Relaxed point defects in CaHf2GeO7 (Cmcm)

Each is one defect in a periodic cell, named by the atoms that it adds and removes. Nearby atoms may have rearranged, and its site needn't be the most stable one. Unless it was free, the lattice is the bulk crystal's, which may come from another functional.

One interstitial Cl atom (Ca8ClGe8Hf16O56, charge -1), loosely relaxed in r2SCAN:
89
Lattice="-7.2146 0 6.9667 -7.2146 0 -6.9667 0 -9.9129 6.9667" pbc="T T T"
O -7.401 -1.873 -5.23
Cl -5.737 -0.074 -5.215
Ca -7.535 -0.034 -3.479
O -9.509 -1.316 -3.264
O -4.764 -1.344 -3.161
O -7.21 -1.561 -1.821
O -7.232 -4.242 -1.743
Hf -8.893 -2.691 -1.739
Hf -5.507 -2.628 -1.747
O -11.991 -1.34 -0.316
O -9.35 -1.275 -0.284
O -8.6 -6.214 -0.21
O -5.835 -6.2 -0.234
O -5.021 -1.259 -0.224
O -2.295 -1.315 -0.22
Ca -10.847 -4.911 0.003
Ge -7.211 -4.921 -0.002
Ca -0.306 -0.035 -0.003
O -8.603 -3.638 0.22
O -5.867 -3.604 0.205
O -7.272 -8.138 1.738
Hf -5.501 -7.218 1.741
Hf -8.929 -7.135 1.741
O -10.876 -6.391 1.741
O -3.557 -6.424 1.74
O -7.195 -5.563 1.741
O -3.713 -3.475 1.741
O -10.822 -3.349 1.74
Hf -12.582 -2.376 1.74
Hf -2.047 -2.369 1.74
Hf -5.322 -2.271 1.741
Hf -9.127 -2.244 1.741
O -7.211 -1.468 1.74
O -3.658 -0.711 1.742
O -10.435 -0.576 1.741
O -9.477 -8.596 3.209
O -13.061 -3.669 3.279
O -1.463 -3.72 3.284
O -8.605 -3.64 3.263
O -5.87 -3.602 3.276
O -4.738 -8.388 3.365
Ca -3.62 -4.982 3.506
Ge -0.031 -4.951 3.498
Ca -10.846 -4.911 3.48
Ge -7.212 -4.922 3.483
O -1.371 -6.258 3.732
O -13.079 -6.236 3.701
O -8.598 -6.215 3.692
O -5.834 -6.198 3.716
O -5.021 -1.26 3.707
O -9.344 -1.274 3.764
O -10.764 -9.199 5.19
O -7.212 -8.41 5.16
Hf -12.485 -7.617 5.227
Hf -9.142 -7.601 5.208
Hf -5.269 -7.616 5.223
Hf -1.927 -7.602 5.243
O -10.817 -6.492 5.163
O -7.232 -4.242 5.225
O -10.816 -3.471 5.242
O -3.602 -3.468 5.208
Hf -8.893 -2.69 5.221
Hf -5.51 -2.63 5.229
O -3.549 -9.198 5.26
O -3.601 -6.491 5.288
O -7.21 -1.563 5.302
O -8.588 -6.258 6.718
O -5.866 -6.236 6.748
Ge -10.721 -9.893 6.943
Ca -7.221 -9.896 6.938
Ca -10.835 -4.982 6.944
Ge -3.639 -9.896 6.978
Ge -7.247 -4.952 6.951
O -9.343 -8.591 7.134
O -11.961 -8.397 7.087
O -4.995 -8.59 7.19
O -2.26 -8.597 7.24
O -8.679 -3.72 7.164
O -5.846 -3.671 7.169
O -7.202 -8.346 8.707
Hf -8.878 -7.236 8.708
Hf -5.562 -7.206 8.708
O -7.251 -5.639 8.708
O -4.997 -8.591 10.226
O -9.341 -8.59 10.282
Ge -3.64 -9.897 10.439
Ge -10.717 -9.892 10.473
Ca -7.221 -9.897 10.478
O -7.212 -8.41 12.254

One interstitial Cl atom (Ca8ClGe8Hf16O56, charge +1), loosely relaxed in r2SCAN:
89
Lattice="-7.2146 0 6.9667 -7.2146 0 -6.9667 0 -9.9129 6.9667" pbc="T T T"
O -7.252 -1.566 -5.264
Cl -5.902 -0.134 -4.731
O -9.558 -1.339 -3.26
O -4.575 -1.481 -3.091
O -7.215 -4.249 -1.761
O -7.178 -1.567 -1.833
Hf -8.871 -2.696 -1.75
Hf -5.472 -2.661 -1.736
O -5.872 -6.228 -0.259
O -9.366 -1.263 -0.29
O -2.254 -1.282 -0.252
O -8.632 -6.203 -0.236
O -12.101 -1.339 -0.212
O -4.997 -1.289 -0.218
Ge -7.225 -4.919 -0.024
Ge -10.779 -0.012 -0.008
Ca -7.188 -0.007 -0.012
O -5.822 -3.66 0.218
O -8.568 -3.625 0.193
Hf -5.579 -7.129 1.613
O -7.291 -8.162 1.714
Hf -8.956 -7.16 1.726
O -3.628 -6.457 1.742
O -10.896 -6.42 1.731
O -7.229 -5.576 1.721
O -10.735 -3.445 1.727
O -3.613 -3.417 1.731
Hf -12.392 -2.4 1.736
Hf -9.061 -2.29 1.721
Hf -5.285 -2.296 1.732
Hf -1.976 -2.31 1.716
O -7.173 -1.498 1.72
O -10.599 -0.752 1.743
O -3.628 -0.697 1.731
O -4.866 -8.801 2.938
O -9.576 -8.552 3.229
O -13.028 -3.673 3.244
O -1.368 -3.649 3.233
O -5.807 -3.691 3.271
O -8.552 -3.648 3.267
Ca -10.824 -4.95 3.499
Ge -7.204 -4.961 3.48
Ca -3.608 -4.959 3.479
Ge -0.005 -4.947 3.477
Ge -10.608 -0.107 3.526
Ca -7.178 -0.012 3.494
Ca -7.818 -9.885 3.667
O -13.083 -6.257 3.707
O -5.848 -6.337 3.664
O -8.611 -6.227 3.706
O -1.4 -6.229 3.704
O -9.206 -1.276 3.721
O -5.027 -1.301 3.701
O -10.819 -9.214 5.213
O -3.667 -9.174 5.184
O -7.253 -8.384 5.216
Hf -12.525 -7.644 5.209
Hf -1.949 -7.596 5.222
O -10.866 -6.501 5.226
O -3.65 -6.516 5.208
O -7.185 -4.275 5.234
O -3.58 -3.466 5.218
Hf -8.85 -2.697 5.229
Hf -5.507 -2.679 5.233
Hf -9.197 -7.559 5.26
Hf -5.341 -7.586 5.294
O -10.753 -3.512 5.267
O -7.167 -1.577 5.308
O -5.872 -6.272 6.733
O -8.615 -6.222 6.746
Ge -3.629 -9.9 6.948
Ca -0.095 -9.877 6.944
Ca -3.603 -4.961 6.942
Ca -10.801 -4.955 6.969
Ge -7.221 -4.945 6.977
O -12.193 -8.578 7.134
O -9.465 -8.583 7.187
O -5.006 -8.614 7.2
O -2.268 -8.591 7.173
O -5.795 -3.701 7.202
O -8.568 -3.649 7.203
O -7.241 -8.355 8.693
Hf -8.902 -7.236 8.717
Hf -5.574 -7.233 8.729
O -7.218 -5.66 8.703
O -5.052 -8.624 10.233
O -9.419 -8.597 10.252
Ge -3.693 -9.909 10.439
O -7.244 -8.392 12.193

One interstitial Cl atom (Ca8ClGe8Hf16O56, charge +3), loosely relaxed in r2SCAN:
89
Lattice="-7.2146 0 6.9667 -7.2146 0 -6.9667 0 -9.9129 6.9667" pbc="T T T"
O -7.251 -1.417 -5.092
O -4.903 -1.169 -3.332
O -9.657 -1.417 -3.233
Ca -7.96 -0.085 -3.164
O -7.231 -4.273 -1.755
O -7.245 -1.612 -1.755
Hf -8.935 -2.751 -1.728
Hf -5.58 -2.713 -1.69
O -5.839 -6.212 -0.278
O -9.435 -1.306 -0.279
O -4.998 -1.292 -0.26
O -8.592 -6.271 -0.224
O -12.188 -1.283 -0.214
O -2.233 -1.315 -0.235
Ge -7.245 -4.959 -0.024
Ge -3.598 -0.012 -0.021
O -8.614 -3.694 0.211
O -5.863 -3.662 0.202
Hf -5.479 -7.043 1.58
Hf -12.473 -2.366 1.649
Hf -8.941 -7.25 1.747
O -10.779 -6.472 1.736
O -3.585 -6.423 1.705
O -7.216 -5.687 1.709
O -10.813 -3.403 1.721
O -3.627 -3.41 1.713
Hf -9.096 -2.311 1.701
Hf -5.305 -2.292 1.723
Hf -1.983 -2.318 1.729
O -7.211 -1.507 1.71
O -10.669 -0.697 1.735
O -3.641 -0.713 1.725
O -7.056 -8.438 1.857
Cl -5.893 -9.766 2.598
O -4.804 -8.593 3.095
O -9.569 -8.6 3.205
O -8.581 -3.698 3.239
O -5.838 -3.683 3.236
O -1.383 -3.666 3.238
O -13.055 -3.607 3.257
Ge -7.204 -4.985 3.466
Ca -3.595 -4.963 3.478
Ca -10.823 -4.935 3.474
Ge -10.526 -0.045 3.492
Ca -7.165 -0.004 3.471
Ge -3.728 -0.012 3.466
O -8.572 -6.282 3.694
O -5.81 -6.293 3.653
O -1.358 -6.25 3.695
O -13.034 -6.228 3.685
O -9.32 -1.35 3.705
O -5.075 -1.294 3.682
O -10.823 -9.207 5.207
O -3.581 -9.219 5.18
O -7.219 -8.394 5.198
Hf -12.499 -7.63 5.195
Hf -1.894 -7.604 5.225
O -10.833 -6.484 5.219
O -3.604 -6.543 5.202
O -7.196 -4.282 5.216
O -3.638 -3.5 5.238
O -10.834 -3.395 5.188
Hf -8.856 -2.721 5.226
Hf -5.538 -2.687 5.186
O -7.21 -1.588 5.243
Hf -9.168 -7.555 5.26
Hf -5.315 -7.575 5.296
O -8.587 -6.226 6.735
O -5.824 -6.24 6.737
Ca -10.763 -4.906 6.925
Ca -7.269 -0.054 6.912
Ge -10.788 -9.906 6.953
Ca -7.181 -9.908 6.963
Ca -3.592 -4.99 6.952
Ge -7.213 -4.949 6.961
O -12.164 -8.561 7.187
O -9.43 -8.595 7.18
O -4.942 -8.602 7.18
O -2.181 -8.647 7.209
O -8.576 -3.655 7.193
O -5.849 -3.66 7.183
O -7.191 -8.336 8.668
Hf -8.845 -7.218 8.687
Hf -5.535 -7.231 8.719
O -7.192 -5.65 8.691
O -9.339 -8.602 10.221
O -5.043 -8.614 10.224
Ge -7.207 -4.942 10.432
O -7.196 -8.412 12.202

One interstitial Cl atom (Ca8ClGe8Hf16O56, atomic moments summing to 0.9 μB), relaxed in r2SCAN:
89
Lattice="-7.2146 0 6.9667 -7.2146 0 -6.9667 0 -9.9129 6.9667" pbc="T T T"
O -7.333 -1.791 -5.314
Cl -5.865 -0.169 -5.04
Ca -7.653 -0.002 -3.384
O -9.518 -1.326 -3.265
O -4.691 -1.404 -3.122
O -7.222 -4.254 -1.754
O -7.198 -1.57 -1.818
Hf -8.881 -2.7 -1.738
Hf -5.488 -2.645 -1.742
O -12.046 -1.355 -0.271
O -9.365 -1.277 -0.278
O -8.614 -6.216 -0.222
O -5.847 -6.226 -0.232
O -5.008 -1.281 -0.22
O -2.276 -1.308 -0.232
Ge -7.215 -4.926 -0.011
Ge -10.757 -0.005 -0.013
Ca -0.244 -0.01 -0.04
O -8.579 -3.635 0.208
O -5.845 -3.637 0.212
O -7.269 -8.153 1.738
Hf -8.935 -7.156 1.737
Hf -5.536 -7.16 1.708
O -10.881 -6.419 1.735
O -3.581 -6.433 1.737
O -7.211 -5.572 1.734
O -3.672 -3.456 1.736
O -10.764 -3.421 1.73
Hf -12.47 -2.428 1.731
Hf -2.032 -2.359 1.729
Hf -9.099 -2.265 1.736
Hf -5.312 -2.286 1.738
O -7.197 -1.483 1.731
O -10.558 -0.672 1.745
O -3.646 -0.713 1.739
O -9.514 -8.586 3.228
O -4.79 -8.508 3.253
O -13.041 -3.687 3.256
O -1.411 -3.69 3.255
O -8.581 -3.644 3.264
O -5.845 -3.642 3.271
Ca -10.833 -4.951 3.492
Ca -3.608 -4.975 3.493
Ge -0.015 -4.964 3.488
Ge -7.214 -4.938 3.484
Ge -10.691 -0.024 3.514
O -13.08 -6.261 3.708
O -8.61 -6.223 3.701
O -5.844 -6.244 3.697
O -1.386 -6.248 3.719
O -9.298 -1.276 3.738
O -5.016 -1.287 3.707
O -10.802 -9.21 5.208
O -3.573 -9.195 5.237
O -7.233 -8.403 5.189
Hf -12.505 -7.64 5.231
Hf -9.167 -7.592 5.235
Hf -5.289 -7.637 5.212
Hf -1.935 -7.604 5.23
O -10.842 -6.51 5.201
O -3.624 -6.516 5.237
O -7.215 -4.256 5.229
O -10.788 -3.496 5.247
O -3.59 -3.474 5.211
Hf -8.876 -2.696 5.219
Hf -5.511 -2.659 5.227
O -7.193 -1.573 5.291
O -8.602 -6.252 6.728
O -5.87 -6.273 6.724
Ca -7.207 -9.907 6.947
Ca -3.619 -4.958 6.947
Ge -3.633 -9.904 6.968
Ca -10.815 -4.975 6.951
Ge -7.23 -4.97 6.954
O -12.081 -8.511 7.146
O -9.404 -8.599 7.165
O -4.998 -8.609 7.181
O -2.255 -8.604 7.219
O -8.631 -3.703 7.184
O -5.811 -3.711 7.18
O -7.216 -8.357 8.695
Hf -8.89 -7.244 8.712
Hf -5.565 -7.228 8.704
O -7.229 -5.661 8.703
O -5.018 -8.613 10.229
O -9.365 -8.604 10.261
Ge -3.662 -9.907 10.442
Ca -7.207 -9.91 10.465
O -7.227 -8.406 12.223

One interstitial Cl atom (Ca8ClGe8Hf16O56, charge +2, atomic moments summing to 0.9 μB), loosely relaxed in r2SCAN:
89
Lattice="-7.2146 0 6.9667 -7.2146 0 -6.9667 0 -9.9129 6.9667" pbc="T T T"
O -7.237 -1.484 -5.165
Cl -5.881 -0.067 -4.56
O -9.6 -1.364 -3.248
O -4.636 -1.442 -3.181
O -7.214 -4.256 -1.758
O -7.191 -1.577 -1.825
Hf -8.896 -2.71 -1.744
Hf -5.536 -2.709 -1.699
O -5.864 -6.228 -0.261
O -9.383 -1.27 -0.292
O -8.624 -6.221 -0.234
O -12.126 -1.325 -0.206
O -4.995 -1.302 -0.237
O -2.238 -1.292 -0.237
Ge -7.235 -4.94 -0.023
Ge -10.781 -0.003 -0.01
Ca -7.188 0 -0.011
O -5.835 -3.668 0.217
O -8.577 -3.644 0.197
Hf -5.553 -7.108 1.606
O -7.247 -8.237 1.732
Hf -8.953 -7.195 1.73
O -10.86 -6.439 1.729
O -3.621 -6.448 1.725
O -7.227 -5.616 1.717
O -10.756 -3.435 1.718
O -3.612 -3.41 1.724
Hf -12.406 -2.396 1.686
Hf -9.063 -2.302 1.713
Hf -5.29 -2.292 1.733
Hf -1.977 -2.31 1.727
O -7.184 -1.499 1.717
O -10.612 -0.734 1.74
O -3.637 -0.702 1.73
O -4.826 -8.733 3.003
O -9.589 -8.56 3.22
O -13.04 -3.649 3.242
O -1.37 -3.649 3.236
O -8.557 -3.659 3.26
O -5.814 -3.693 3.257
Ge -7.205 -4.971 3.475
Ca -3.605 -4.964 3.476
Ca -10.824 -4.949 3.486
Ge -10.557 -0.065 3.506
Ca -7.171 -0.003 3.486
Ca -7.89 -9.91 3.711
O -5.84 -6.328 3.658
O -13.067 -6.248 3.699
O -8.605 -6.24 3.702
O -1.387 -6.228 3.701
O -9.244 -1.298 3.725
O -5.046 -1.301 3.695
O -10.829 -9.208 5.213
O -3.64 -9.202 5.179
O -7.247 -8.384 5.21
Hf -12.52 -7.638 5.207
Hf -1.928 -7.594 5.225
O -10.86 -6.489 5.227
O -3.637 -6.532 5.199
O -7.187 -4.276 5.227
O -3.597 -3.477 5.224
O -10.791 -3.446 5.229
Hf -8.839 -2.704 5.236
Hf -5.516 -2.682 5.214
Hf -9.192 -7.552 5.261
Hf -5.334 -7.59 5.286
O -7.178 -1.576 5.291
O -5.856 -6.265 6.729
O -8.612 -6.215 6.74
Ge -3.621 -9.911 6.948
Ca -0.083 -9.9 6.943
Ca -3.602 -4.98 6.939
Ca -10.789 -4.935 6.954
Ge -7.216 -4.949 6.969
O -12.195 -8.59 7.165
O -9.459 -8.58 7.185
O -4.991 -8.617 7.187
O -2.249 -8.607 7.176
O -5.811 -3.69 7.193
O -8.561 -3.642 7.203
O -7.227 -8.346 8.679
Hf -8.881 -7.221 8.702
Hf -5.561 -7.234 8.722
O -7.208 -5.657 8.696
O -9.373 -8.59 10.244
O -5.059 -8.622 10.23
Ge -3.713 -9.911 10.437
Ge -7.214 -4.944 10.435
O -7.228 -8.399 12.2
